Relaxed structures from a DFT study of gaseous TiCl(NMe2); name: chloro(dimethylamido)titanium

They can include metastable forms and fragments. An ion may have rearranged or come apart. Learned potentials proposed many of the starting structures.

The neutral form of TiCl(NMe2) (2 C, 1 Cl, 6 H, 1 N and 1 Ti atoms, triplet), relaxed in ωB97X-D3(BJ):
11
pbc="F F F"
Ti -0.818 0.382 1.781
Cl -2.714 0.28 3.019
C 1.189 0.372 0.251
N -0.189 -0.019 0.05
C -0.488 -0.521 -1.266
H 1.899 -0.458 0.134
H 1.507 1.201 -0.395
H 1.335 0.74 1.296
H -1.544 -0.792 -1.323
H -0.284 0.23 -2.043
H 0.108 -1.414 -1.504

The cation of TiCl(NMe2) (2 C, 1 Cl, 6 H, 1 N and 1 Ti atoms, charge +1, doublet), relaxed in ωB97X-D3(BJ):
11
pbc="F F F"
Ti -0.734 0.445 1.757
Cl -2.779 0.215 2.463
C 1.26 0.426 0.244
N -0.128 0 0.125
C -0.552 -0.579 -1.142
H 1.959 -0.409 0.146
H 1.51 1.219 -0.465
H 1.444 0.859 1.261
H -1.607 -0.844 -1.082
H -0.408 0.144 -1.95
H 0.034 -1.477 -1.357

The anion of TiCl(NMe2) (2 C, 1 Cl, 6 H, 1 N and 1 Ti atoms, charge -1, doublet), relaxed in ωB97X-D3(BJ):
11
pbc="F F F"
Ti 1.796 0.926 -0.693
Cl 3.73 2.023 -0.037
C -0.727 -0.444 -1.098
N 0.149 0.071 -0.07
C -0.393 -0.155 1.241
H -1.723 0.035 -1.075
H -0.308 -0.267 -2.096
H -0.886 -1.534 -1.002
H -0.539 -1.232 1.451
H -1.378 0.331 1.375
H 0.281 0.244 2.004
